Relaxed crystal structures

SiP2O7 (R-3), relaxed in r2SCAN:
{"group": "R-3", "cell": {"a": 4.72, "c": 18.054}, "sites": [["Si", "3a", 0, 0, 0], ["O", "3b", 0, 0, 0.5], ["P", "6c", 0, 0, 0.4133], ["O", "18f", 0.3369, 0.0678, 0.3906]]}

SrCa(CO3)2 (R-3), relaxed in r2SCAN:
{"group": "R-3", "cell": {"a": 5.11, "c": 17.589}, "sites": [["Sr", "3a", 0, 0, 0], ["Ca", "3b", 0, 0, 0.5], ["C", "6c", 0, 0, 0.2469], ["O", "18f", 0.2365, -0.028, 0.2474]]}
